Relaxed structures: Pnma TlAgTe(001) on Fd-3m Si(111)

2 cells of TlAgTe(001) on 7 of Si(111), with [110] along [2-31]; the film is strained by +4.2% and +0.9% in the plane and −4.3% along its normal. The learned potential PET-MAD placed the film on the substrate, for up to three pairs of terminations. DFT then relaxed up to 6 Å on each side of the interface, with the rest of the substrate held and the rest of the film rigid, and the same atoms of each slab alone.

The interface (24 Ag, 7 H, 112 Si, 24 Te and 24 Tl atoms), relaxed in r2SCAN+rVV10:
191
Lattice="-1.9202 9.9774 0 -7.6806 -6.6516 0 0 0 61.44" pbc="T T F"
H -5.749 -3.32 6.716
H -7.669 0.006 6.716
H -3.829 0.006 6.716
H -9.589 3.332 6.716
H -5.749 3.332 6.716
H -1.909 3.332 6.716
H -3.829 6.657 6.716
Si -5.752 -3.322 8.209
Si -7.672 0.004 8.209
Si -3.832 0.004 8.209
Si -9.592 3.33 8.209
Si -5.752 3.33 8.209
Si -1.911 3.33 8.209
Si -3.832 6.655 8.209
Si -7.673 -2.215 8.966
Si -3.833 -2.215 8.966
Si -5.753 1.111 8.966
Si -1.913 1.111 8.966
Si -7.673 4.437 8.966
Si -3.833 4.437 8.966
Si -1.912 7.763 8.966
Si -7.671 -2.214 11.315
Si -3.831 -2.214 11.315
Si -5.751 1.112 11.315
Si -1.911 1.112 11.315
Si -7.671 4.438 11.315
Si -3.831 4.438 11.315
Si -1.911 7.764 11.315
Si -7.671 -4.431 12.094
Si -5.751 -1.106 12.094
Si -1.911 -1.106 12.094
Si -7.671 2.22 12.094
Si -3.831 2.22 12.094
Si -5.751 5.546 12.094
Si -1.91 5.546 12.094
Si -7.681 -4.434 14.441
Si -5.76 -1.109 14.441
Si -1.92 -1.109 14.441
Si -7.681 2.217 14.441
Si -3.84 2.217 14.441
Si -5.76 5.543 14.441
Si -1.92 5.543 14.441
Si -5.76 -3.326 15.225
Si -7.681 0 15.225
Si -3.84 0 15.225
Si 0 0 15.225
Si -5.76 3.326 15.225
Si -1.92 3.326 15.225
Si -3.84 6.652 15.225
Si -5.76 -3.326 17.576
Si -7.681 0 17.576
Si -3.84 0 17.576
Si 0 0 17.576
Si -5.76 3.326 17.576
Si -1.92 3.326 17.576
Si -3.84 6.652 17.576
Si -7.681 -2.217 18.36
Si -3.84 -2.217 18.36
Si -5.76 1.109 18.36
Si -1.92 1.109 18.36
Si -7.681 4.434 18.36
Si -3.84 4.434 18.36
Si -1.92 7.76 18.36
Si -7.681 -2.217 20.712
Si -3.84 -2.217 20.712
Si -5.76 1.109 20.712
Si -1.92 1.109 20.712
Si -7.681 4.434 20.712
Si -3.84 4.434 20.712
Si -1.92 7.76 20.712
Si -7.681 -4.434 21.496
Si -5.76 -1.109 21.496
Si -1.92 -1.109 21.496
Si -7.681 2.217 21.496
Si -3.84 2.217 21.496
Si -5.76 5.543 21.496
Si -1.92 5.543 21.496
Si -7.681 -4.434 23.848
Si -5.76 -1.109 23.848
Si -1.92 -1.109 23.848
Si -7.681 2.217 23.848
Si -3.84 2.217 23.848
Si -5.76 5.543 23.848
Si -1.92 5.543 23.848
Si -5.76 -3.326 24.632
Si -7.681 0 24.632
Si -3.84 0 24.632
Si 0 0 24.632
Si -5.76 3.326 24.632
Si -1.92 3.326 24.632
Si -3.84 6.652 24.632
Si -5.759 -3.334 26.98
Si -7.698 0.008 26.976
Si -3.83 0.006 26.977
Si -0.001 0.009 27.009
Si -5.765 3.329 26.999
Si -1.921 3.299 26.978
Si -3.837 6.639 26.988
Si -7.689 -2.219 27.701
Si -3.837 -2.216 27.727
Si -5.766 1.1 27.735
Si -1.925 1.098 27.819
Si -7.671 4.441 27.823
Si -3.826 4.415 27.777
Si -1.935 7.766 27.784
Si -7.632 -2.27 30.012
Si -3.862 -2.138 30.077
Si -5.789 1.051 30.08
Si -1.892 1.107 30.193
Si -3.822 4.402 30.158
Si -7.761 4.466 30.232
Si -1.988 7.786 30.16
Si -5.754 5.585 30.723
Si -7.693 2.201 30.795
Si -1.84 5.523 30.795
Si -5.811 -1.141 30.927
Si -3.886 2.16 30.891
Si -7.719 -4.368 31.044
Si -1.976 -1.105 31.041
Tl -4.793 6.596 33.081
Ag -6.12 -1.378 33.325
Ag -8.035 -3.717 33.383
Te -4.308 1.803 33.388
Te -1.473 5.618 33.352
Ag -2.394 -0.495 33.451
Tl -7.717 2.012 33.608
Ag -2.865 3.649 34.788
Te -4.418 -2.109 35.348
Te -0.585 0.942 35.251
Tl -6.538 4.254 35.758
Tl -2.688 7.591 35.877
Tl -7.527 -2.598 36.726
Tl -3.524 0.799 36.818
Te -7.233 1.06 37.287
Te -3.428 4.432 37.378
Ag -9.11 3.348 37.671
Ag -5.36 6.699 37.709
Ag -5.508 2.948 38.752
Ag -1.668 6.273 38.752
Te -5.508 -4.759 38.982
Te -1.667 -1.433 38.982
Tl -5.372 -1.065 39.476
Tl -1.532 2.261 39.476
Tl -8.246 2.262 40.654
Tl -4.406 5.588 40.654
Te -8.384 -1.435 41.148
Te -4.544 1.891 41.148
Ag -6.461 -3.707 41.381
Ag -2.621 -0.382 41.381
Ag -6.369 0.12 42.499
Ag -2.529 3.446 42.499
Te -4.449 -2.155 42.728
Te -0.608 1.171 42.728
Tl -6.504 4.132 43.221
Tl -2.664 7.458 43.221
Tl -7.469 -2.519 44.408
Tl -3.628 0.807 44.408
Te -7.326 1.173 44.897
Te -3.486 4.499 44.897
Ag -9.25 3.45 45.125
Ag -5.41 6.776 45.125
Ag -5.508 2.948 46.245
Ag -1.668 6.273 46.245
Te -5.508 -4.759 46.474
Te -1.667 -1.433 46.474
Tl -5.372 -1.065 46.968
Tl -1.532 2.261 46.968
Tl -8.246 2.262 48.147
Tl -4.406 5.588 48.147
Te -8.384 -1.435 48.641
Te -4.544 1.891 48.641
Ag -6.461 -3.707 48.874
Ag -2.621 -0.382 48.874
Ag -6.425 0.179 50.011
Ag -2.585 3.505 50.011
Te -4.393 -2.206 50.279
Te -0.553 1.12 50.279
Tl -6.619 4.262 50.512
Tl -2.778 7.588 50.512
Tl -7.492 -2.491 51.875
Tl -3.651 0.834 51.875
Te -7.139 0.967 52.617
Ag -9.049 3.199 52.64
Te -3.298 4.293 52.617
Ag -5.209 6.525 52.64
Ag -5.934 3.453 53.245
Ag -2.094 6.779 53.245
Te -5.758 -4.488 54.054
Te -1.917 -1.162 54.054
Tl -5.09 -1.386 54.746
Tl -1.249 1.94 54.746

The strained slab of Pnma TlAgTe(001) alone (24 Ag, 24 Te and 24 Tl atoms), relaxed in r2SCAN+rVV10:
72
Lattice="-1.9202 9.9774 0 -7.6806 -6.6516 0 0 0 35.84" pbc="T T F"
Tl -7.992 1.978 7.087
Tl -4.154 5.293 7.075
Te -8.637 -1.164 7.673
Te -4.791 2.154 7.684
Ag -6.889 -3.15 8.501
Ag -3.039 0.162 8.5
Te -4.242 -2.333 9.085
Ag -6.205 -0.102 9.086
Te -0.4 0.998 9.087
Ag -2.36 3.236 9.083
Tl -6.54 4.188 9.881
Tl -2.701 7.514 9.879
Tl -7.611 -2.351 11.208
Tl -3.771 0.98 11.201
Te -7.273 1.139 11.466
Te -3.432 4.466 11.466
Ag -7.472 -6.365 11.725
Ag -3.632 -3.037 11.724
Ag -5.518 2.971 12.866
Ag -1.677 6.296 12.866
Te -5.517 -4.736 13.096
Te -1.677 -1.41 13.096
Tl -5.382 -1.042 13.59
Tl -1.541 2.284 13.59
Tl -8.256 2.285 14.768
Tl -4.416 5.61 14.768
Te -8.394 -1.412 15.262
Te -4.553 1.914 15.262
Ag -6.471 -3.685 15.495
Ag -2.631 -0.359 15.495
Ag -6.379 0.143 16.614
Ag -2.538 3.469 16.614
Te -4.458 -2.132 16.842
Te -0.618 1.194 16.842
Tl -6.514 4.155 17.335
Tl -2.673 7.481 17.335
Tl -7.478 -2.496 18.522
Tl -3.638 0.83 18.522
Te -7.336 1.196 19.011
Te -3.496 4.522 19.011
Ag -9.26 3.473 19.239
Ag -5.42 6.799 19.239
Ag -5.518 2.971 20.359
Ag -1.677 6.296 20.359
Te -5.517 -4.736 20.589
Te -1.677 -1.41 20.589
Tl -5.382 -1.042 21.083
Tl -1.541 2.284 21.083
Tl -8.256 2.285 22.261
Tl -4.416 5.61 22.261
Te -8.394 -1.412 22.755
Te -4.553 1.914 22.755
Ag -6.471 -3.685 22.988
Ag -2.631 -0.359 22.988
Ag -6.435 0.202 24.125
Ag -2.595 3.528 24.125
Te -4.403 -2.183 24.393
Te -0.563 1.143 24.393
Tl -6.628 4.285 24.626
Tl -2.788 7.61 24.626
Tl -7.501 -2.469 25.989
Tl -3.661 0.857 25.989
Te -7.148 0.99 26.731
Te -3.308 4.316 26.731
Ag -9.059 3.222 26.755
Ag -5.218 6.548 26.755
Ag -5.944 3.476 27.36
Ag -2.104 6.802 27.36
Te -5.767 -4.465 28.168
Te -1.927 -1.14 28.168
Tl -5.099 -1.363 28.86
Tl -1.259 1.963 28.86

The interface (24 Ag, 7 H, 112 Si, 24 Te and 24 Tl atoms), relaxed in r2SCAN+rVV10:
191
Lattice="-1.9202 9.9774 0 -7.6806 -6.6516 0 0 0 61.44" pbc="T T F"
H -5.749 -3.32 6.835
H -7.669 0.006 6.835
H -3.829 0.006 6.835
H -9.589 3.332 6.835
H -5.749 3.332 6.835
H -1.909 3.332 6.835
H -3.829 6.657 6.835
Si -5.752 -3.322 8.329
Si -7.672 0.004 8.329
Si -3.832 0.004 8.329
Si -9.592 3.33 8.329
Si -5.752 3.33 8.329
Si -1.911 3.33 8.329
Si -3.832 6.655 8.329
Si -7.673 -2.215 9.085
Si -3.833 -2.215 9.085
Si -5.753 1.111 9.085
Si -1.913 1.111 9.085
Si -7.673 4.437 9.085
Si -3.833 4.437 9.085
Si -1.912 7.763 9.085
Si -7.671 -2.214 11.434
Si -3.831 -2.214 11.434
Si -5.751 1.112 11.434
Si -1.911 1.112 11.434
Si -7.671 4.438 11.434
Si -3.831 4.438 11.434
Si -1.911 7.764 11.434
Si -7.671 -4.431 12.214
Si -5.751 -1.106 12.214
Si -1.911 -1.106 12.214
Si -7.671 2.22 12.214
Si -3.831 2.22 12.214
Si -5.751 5.546 12.214
Si -1.91 5.546 12.214
Si -7.681 -4.434 14.56
Si -5.76 -1.109 14.56
Si -1.92 -1.109 14.56
Si -7.681 2.217 14.56
Si -3.84 2.217 14.56
Si -5.76 5.543 14.56
Si -1.92 5.543 14.56
Si -5.76 -3.326 15.344
Si -7.681 0 15.344
Si -3.84 0 15.344
Si 0 0 15.344
Si -5.76 3.326 15.344
Si -1.92 3.326 15.344
Si -3.84 6.652 15.344
Si -5.76 -3.326 17.696
Si -7.681 0 17.696
Si -3.84 0 17.696
Si 0 0 17.696
Si -5.76 3.326 17.696
Si -1.92 3.326 17.696
Si -3.84 6.652 17.696
Si -7.681 -2.217 18.48
Si -3.84 -2.217 18.48
Si -5.76 1.109 18.48
Si -1.92 1.109 18.48
Si -7.681 4.434 18.48
Si -3.84 4.434 18.48
Si -1.92 7.76 18.48
Si -7.681 -2.217 20.832
Si -3.84 -2.217 20.832
Si -5.76 1.109 20.832
Si -1.92 1.109 20.832
Si -7.681 4.434 20.832
Si -3.84 4.434 20.832
Si -1.92 7.76 20.832
Si -7.681 -4.434 21.616
Si -5.76 -1.109 21.616
Si -1.92 -1.109 21.616
Si -7.681 2.217 21.616
Si -3.84 2.217 21.616
Si -5.76 5.543 21.616
Si -1.92 5.543 21.616
Si -7.681 -4.434 23.967
Si -5.76 -1.109 23.967
Si -1.92 -1.109 23.967
Si -7.681 2.217 23.967
Si -3.84 2.217 23.967
Si -5.76 5.543 23.967
Si -1.92 5.543 23.967
Si -5.76 -3.326 24.751
Si -7.681 0 24.751
Si -3.84 0 24.751
Si 0 0 24.751
Si -5.76 3.326 24.751
Si -1.92 3.326 24.751
Si -3.84 6.652 24.751
Si -5.768 -3.34 27.096
Si -7.706 0.01 27.123
Si -3.834 -0.012 27.119
Si -9.591 3.315 27.105
Si -5.768 3.321 27.102
Si -1.932 3.323 27.105
Si -3.84 6.65 27.11
Si -7.683 -2.22 27.858
Si -3.855 -2.238 27.884
Si -5.757 1.098 27.879
Si -1.901 1.105 27.881
Si -7.679 4.427 27.895
Si -3.854 4.427 27.877
Si -1.947 7.771 27.951
Si -3.86 -2.315 30.249
Si -7.732 -2.208 30.211
Si -7.621 4.42 30.243
Si -3.883 4.498 30.238
Si -5.831 1.122 30.265
Si -1.898 1.108 30.252
Si -1.942 7.748 30.334
Si -5.769 -1.129 30.85
Si -3.855 2.245 30.808
Si -7.614 -4.424 30.989
Si -2.004 -1.11 31.014
Si -7.726 2.234 31.111
Si -1.949 5.516 31.059
Si -5.764 5.509 31.206
Ag -7.08 2.334 33.416
Ag -1.922 5.433 33.443
Te -7.026 -4.279 33.478
Te -2.597 -0.936 33.511
Tl -3.242 2.335 33.506
Tl -6.524 -0.917 33.654
Tl -5.48 5.837 34.165
Tl -1.813 9.415 35.098
Ag -1.165 3.336 35.328
Te -5.598 2.419 35.648
Ag -4.244 -0.067 35.957
Te -1.941 6 36.025
Te -5.672 -2.194 37.019
Ag -3.461 3.799 37.038
Ag -7.127 0.297 37.131
Te -1.887 1.271 37.163
Tl -7.655 4.404 37.675
Tl -4.134 7.806 37.688
Tl -4.76 1.088 38.882
Tl -0.919 4.413 38.882
Te -8.462 1.459 39.376
Te -4.622 4.785 39.376
Ag -4.624 -2.921 39.609
Ag -0.784 0.405 39.609
Ag -6.637 3.229 40.728
Ag -2.796 6.555 40.728
Te -6.637 -4.473 40.956
Te -2.797 -1.148 40.956
Tl -6.502 -0.783 41.449
Tl -2.661 2.543 41.449
Tl -9.377 2.542 42.636
Tl -5.537 5.868 42.636
Te -5.679 2.176 43.125
Te -1.839 5.502 43.125
Ag -7.596 -3.427 43.353
Ag -3.756 -0.101 43.353
Ag -7.498 0.402 44.473
Ag -3.658 3.728 44.473
Te -5.578 -1.869 44.703
Te -1.738 1.456 44.703
Tl -7.634 4.414 45.197
Tl -3.793 7.74 45.197
Tl -4.76 1.088 46.375
Tl -0.919 4.413 46.375
Te -8.462 1.459 46.869
Te -4.622 4.785 46.869
Ag -4.624 -2.921 47.102
Ag -0.784 0.405 47.102
Ag -6.637 3.229 48.221
Ag -2.796 6.555 48.221
Te -6.637 -4.473 48.449
Te -2.797 -1.148 48.449
Tl -6.502 -0.783 48.942
Tl -2.661 2.543 48.942
Tl -9.425 2.605 50.069
Tl -5.585 5.931 50.069
Te -5.639 2.105 50.573
Te -1.798 5.431 50.573
Ag -7.495 -3.511 50.954
Ag -3.655 -0.185 50.954
Ag -7.634 0.536 51.945
Ag -3.794 3.862 51.945
Te -5.633 -1.774 52.266
Te -1.793 1.551 52.266
Tl -7.362 4.107 52.543
Tl -3.521 7.433 52.543
Ag -4.194 -3.422 53.737
Ag -0.354 -0.097 53.737
Tl -4.945 1.304 54.123
Tl -1.104 4.63 54.123
Te -8.322 1.322 54.545
Te -4.482 4.648 54.545

The strained slab of Pnma TlAgTe(001) alone (24 Ag, 24 Te and 24 Tl atoms), relaxed in r2SCAN+rVV10:
72
Lattice="-1.9202 9.9774 0 -7.6806 -6.6516 0 0 0 34.56" pbc="T T F"
Te -6.78 -4.412 6.647
Te -2.94 -1.086 6.648
Tl -6.339 -1.039 7.138
Tl -2.498 2.285 7.139
Ag -7.06 3.663 7.467
Ag -3.221 6.989 7.468
Tl -5.838 6.129 8.609
Tl -1.996 9.455 8.609
Te -5.629 2.009 8.941
Te -1.789 5.334 8.942
Ag -7.453 -3.627 9.224
Ag -3.612 -0.303 9.226
Ag -7.643 0.457 10.238
Ag -3.802 3.78 10.239
Te -5.626 -1.858 10.616
Te -1.785 1.467 10.615
Tl -7.619 4.303 11.112
Tl -3.779 7.628 11.112
Tl -4.781 1.033 12.248
Tl -0.94 4.359 12.248
Te -8.483 1.404 12.742
Te -4.643 4.73 12.742
Ag -4.646 -2.975 12.976
Ag -0.805 0.35 12.976
Ag -6.658 3.174 14.094
Ag -2.818 6.5 14.094
Te -6.658 -4.528 14.322
Te -2.818 -1.202 14.322
Tl -6.523 -0.838 14.815
Tl -2.683 2.488 14.815
Tl -9.399 2.487 16.002
Tl -5.558 5.813 16.002
Te -5.701 2.121 16.491
Te -1.86 5.447 16.491
Ag -7.617 -3.482 16.719
Ag -3.777 -0.156 16.719
Ag -7.519 0.347 17.839
Ag -3.679 3.673 17.839
Te -5.599 -1.924 18.069
Te -1.759 1.402 18.069
Tl -7.655 4.359 18.563
Tl -3.814 7.685 18.563
Tl -4.781 1.033 19.741
Tl -0.94 4.359 19.741
Te -8.483 1.404 20.235
Te -4.643 4.73 20.235
Ag -4.646 -2.975 20.468
Ag -0.805 0.35 20.468
Ag -6.658 3.174 21.587
Ag -2.818 6.5 21.587
Te -6.658 -4.528 21.815
Te -2.818 -1.202 21.815
Tl -6.523 -0.838 22.308
Tl -2.683 2.488 22.308
Tl -9.447 2.55 23.435
Tl -5.606 5.876 23.435
Te -5.66 2.051 23.939
Te -1.819 5.376 23.939
Ag -7.517 -3.566 24.32
Ag -3.676 -0.24 24.32
Ag -7.655 0.481 25.311
Ag -3.815 3.807 25.311
Te -5.655 -1.829 25.632
Te -1.814 1.497 25.632
Tl -7.383 4.052 25.909
Tl -3.543 7.378 25.909
Ag -4.216 -3.477 27.103
Ag -0.375 -0.151 27.103
Tl -4.966 1.249 27.489
Tl -1.126 4.575 27.489
Te -8.344 1.267 27.911
Te -4.503 4.593 27.911

The interface (24 Ag, 7 H, 112 Si, 24 Te and 24 Tl atoms), relaxed in r2SCAN+rVV10:
191
Lattice="-1.9202 9.9774 0 -7.6806 -6.6516 0 0 0 64" pbc="T T F"
H -5.749 -3.32 7.543
H -7.669 0.006 7.543
H -3.829 0.006 7.543
H -9.589 3.332 7.543
H -5.749 3.332 7.543
H -1.909 3.332 7.543
H -3.829 6.657 7.543
Si -5.752 -3.322 9.037
Si -7.672 0.004 9.037
Si -3.832 0.004 9.037
Si -9.592 3.33 9.037
Si -5.752 3.33 9.037
Si -1.911 3.33 9.037
Si -3.832 6.655 9.037
Si -7.673 -2.215 9.793
Si -3.833 -2.215 9.793
Si -5.753 1.111 9.793
Si -1.913 1.111 9.793
Si -7.673 4.437 9.793
Si -3.833 4.437 9.793
Si -1.912 7.763 9.793
Si -7.671 -2.214 12.142
Si -3.831 -2.214 12.142
Si -5.751 1.112 12.142
Si -1.911 1.112 12.142
Si -7.671 4.438 12.142
Si -3.831 4.438 12.142
Si -1.911 7.764 12.142
Si -7.671 -4.431 12.921
Si -5.751 -1.106 12.921
Si -1.911 -1.106 12.921
Si -7.671 2.22 12.921
Si -3.831 2.22 12.921
Si -5.751 5.546 12.921
Si -1.91 5.546 12.921
Si -7.681 -4.434 15.268
Si -5.76 -1.109 15.268
Si -1.92 -1.109 15.268
Si -7.681 2.217 15.268
Si -3.84 2.217 15.268
Si -5.76 5.543 15.268
Si -1.92 5.543 15.268
Si -5.76 -3.326 16.052
Si -7.681 0 16.052
Si -3.84 0 16.052
Si 0 0 16.052
Si -5.76 3.326 16.052
Si -1.92 3.326 16.052
Si -3.84 6.652 16.052
Si -5.76 -3.326 18.404
Si -7.681 0 18.404
Si -3.84 0 18.404
Si 0 0 18.404
Si -5.76 3.326 18.404
Si -1.92 3.326 18.404
Si -3.84 6.652 18.404
Si -7.681 -2.217 19.187
Si -3.84 -2.217 19.187
Si -5.76 1.109 19.187
Si -1.92 1.109 19.187
Si -7.681 4.434 19.187
Si -3.84 4.434 19.187
Si -1.92 7.76 19.187
Si -7.681 -2.217 21.539
Si -3.84 -2.217 21.539
Si -5.76 1.109 21.539
Si -1.92 1.109 21.539
Si -7.681 4.434 21.539
Si -3.84 4.434 21.539
Si -1.92 7.76 21.539
Si -7.681 -4.434 22.323
Si -5.76 -1.109 22.323
Si -1.92 -1.109 22.323
Si -7.681 2.217 22.323
Si -3.84 2.217 22.323
Si -5.76 5.543 22.323
Si -1.92 5.543 22.323
Si -7.681 -4.434 24.675
Si -5.76 -1.109 24.675
Si -1.92 -1.109 24.675
Si -7.681 2.217 24.675
Si -3.84 2.217 24.675
Si -5.76 5.543 24.675
Si -1.92 5.543 24.675
Si -5.76 -3.326 25.459
Si -7.681 0 25.459
Si -3.84 0 25.459
Si 0 0 25.459
Si -5.76 3.326 25.459
Si -1.92 3.326 25.459
Si -3.84 6.652 25.459
Si -5.763 -3.305 27.819
Si -7.688 0.022 27.817
Si -3.832 0.005 27.808
Si -9.585 3.326 27.82
Si -1.909 3.347 27.802
Si -5.769 3.355 27.803
Si -3.823 6.674 27.831
Si -5.753 1.132 28.539
Si -1.903 1.126 28.547
Si -7.681 -2.19 28.604
Si -3.833 -2.211 28.608
Si -3.838 4.442 28.572
Si -7.683 4.461 28.614
Si -1.911 7.781 28.675
Si -5.71 1.124 30.866
Si -1.874 1.17 30.89
Si -3.821 4.446 30.932
Si -7.652 -2.211 30.961
Si -3.835 -2.194 30.977
Si -7.678 4.501 30.983
Si -1.898 7.805 31.087
Si -5.749 -1.058 31.726
Si -1.94 -1.029 31.712
Si -3.812 2.21 31.711
Si -7.586 2.261 31.704
Si -1.906 5.545 31.735
Si -7.68 -4.394 31.836
Si -5.73 5.556 31.766
Ag -4.796 3.895 33.714
Tl -3.231 0.355 33.777
Tl -5.439 -3.503 34.049
Ag -6.077 -0.427 34.082
Te -7.091 2.341 34.214
Ag -0.726 2.632 34.172
Te -2.281 5.173 34.231
Ag -8.361 0.251 35.736
Te -2.187 1.514 36.287
Tl -4.231 7.657 36.406
Te -6.085 -1.652 36.549
Tl -6.36 -5.495 36.655
Tl -1.472 4.373 37.816
Tl -5.132 1.174 37.853
Te -4.986 4.723 38.093
Te -8.861 1.378 38.217
Ag -1.146 0.24 38.531
Ag -4.869 -3.13 38.607
Ag -7.105 3.241 39.626
Ag -3.264 6.567 39.626
Te -7.104 -4.465 39.856
Te -3.264 -1.139 39.856
Tl -6.969 -0.771 40.35
Tl -3.129 2.555 40.35
Tl -6.003 5.881 41.528
Tl -2.163 9.207 41.528
Te -6.141 2.184 42.022
Te -2.3 5.51 42.022
Ag -8.058 -3.414 42.255
Ag -4.218 -0.088 42.255
Ag -7.966 0.414 43.374
Ag -4.126 3.74 43.374
Te -6.046 -1.861 43.602
Te -2.205 1.465 43.602
Tl -8.101 4.426 44.095
Tl -4.261 7.752 44.095
Tl -5.225 1.101 45.282
Tl -1.385 4.427 45.282
Te -8.923 1.467 45.771
Te -5.083 4.793 45.771
Ag -5.087 -2.908 45.999
Ag -1.246 0.418 45.999
Ag -7.105 3.241 47.119
Ag -3.264 6.567 47.119
Te -7.104 -4.465 47.349
Te -3.264 -1.139 47.349
Tl -6.969 -0.771 47.843
Tl -3.129 2.555 47.843
Tl -6.003 5.881 49.021
Tl -2.163 9.207 49.021
Te -6.141 2.184 49.515
Te -2.3 5.51 49.515
Ag -8.058 -3.414 49.748
Ag -4.218 -0.088 49.748
Ag -8.034 0.488 50.837
Ag -4.194 3.814 50.837
Te -6.013 -1.886 51.146
Te -2.172 1.439 51.146
Tl -8.195 4.541 51.316
Tl -4.355 7.867 51.316
Tl -5.177 1.041 53.05
Tl -1.337 4.367 53.05
Te -8.775 1.303 53.44
Te -4.935 4.628 53.44
Ag -4.944 -3.069 53.465
Ag -1.104 0.257 53.465
Ag -7.56 3.776 54.054
Ag -3.72 7.102 54.054
Te -7.286 -4.26 55.152
Te -3.446 -0.934 55.152
Tl -6.224 6.14 56.473
Tl -2.384 9.465 56.473

The strained slab of Pnma TlAgTe(001) alone (24 Ag, 24 Te and 24 Tl atoms), relaxed in r2SCAN+rVV10:
72
Lattice="-1.9202 9.9774 0 -7.6806 -6.6516 0 0 0 38.4" pbc="T T F"
Tl -7.071 -0.368 7.554
Tl -3.23 2.958 7.554
Te -6.271 2.576 8.887
Te -2.431 5.902 8.887
Ag -8.386 -2.707 9.832
Ag -4.545 0.619 9.832
Te -5.744 -1.882 10.403
Ag -7.763 0.414 10.431
Te -1.904 1.444 10.403
Ag -3.923 3.739 10.431
Tl -7.977 4.566 10.978
Tl -4.136 7.891 10.978
Tl -5.248 1.407 12.539
Tl -1.408 4.732 12.539
Te -8.799 1.618 12.746
Te -4.958 4.944 12.746
Ag -5.062 -2.667 13.008
Ag -1.221 0.658 13.008
Ag -7.009 3.409 14.14
Ag -3.168 6.735 14.14
Te -7.008 -4.298 14.369
Te -3.168 -0.972 14.369
Tl -6.873 -0.604 14.863
Tl -3.033 2.722 14.863
Tl -5.907 6.049 16.041
Tl -2.066 9.374 16.041
Te -6.045 2.352 16.535
Te -2.204 5.678 16.535
Ag -7.962 -3.246 16.769
Ag -4.122 0.08 16.769
Ag -7.87 0.581 17.887
Ag -4.029 3.907 17.887
Te -5.949 -1.693 18.115
Te -2.109 1.632 18.115
Tl -8.005 4.594 18.608
Tl -4.165 7.919 18.608
Tl -5.129 1.268 19.795
Tl -1.289 4.594 19.795
Te -8.827 1.634 20.285
Te -4.987 4.96 20.285
Ag -4.99 -2.74 20.512
Ag -1.15 0.586 20.512
Ag -7.009 3.409 21.633
Ag -3.168 6.735 21.633
Te -7.008 -4.298 21.862
Te -3.168 -0.972 21.862
Tl -6.873 -0.604 22.356
Tl -3.033 2.722 22.356
Tl -5.907 6.049 23.534
Tl -2.066 9.374 23.534
Te -6.045 2.352 24.028
Te -2.204 5.678 24.028
Ag -7.962 -3.246 24.262
Ag -4.122 0.08 24.262
Ag -7.938 0.656 25.35
Ag -4.098 3.982 25.35
Te -5.917 -1.719 25.66
Te -2.076 1.607 25.66
Tl -6.179 -5.269 25.83
Tl -2.339 -1.943 25.83
Tl -5.081 1.209 27.563
Tl -1.241 4.534 27.563
Ag -4.848 -2.902 27.979
Ag -1.008 0.424 27.979
Te -8.679 1.47 27.954
Te -4.839 4.796 27.954
Ag -7.464 3.944 28.567
Ag -3.624 7.27 28.567
Te -7.19 -4.093 29.666
Te -3.35 -0.767 29.666
Tl -6.128 6.307 30.986
Tl -2.287 9.633 30.986
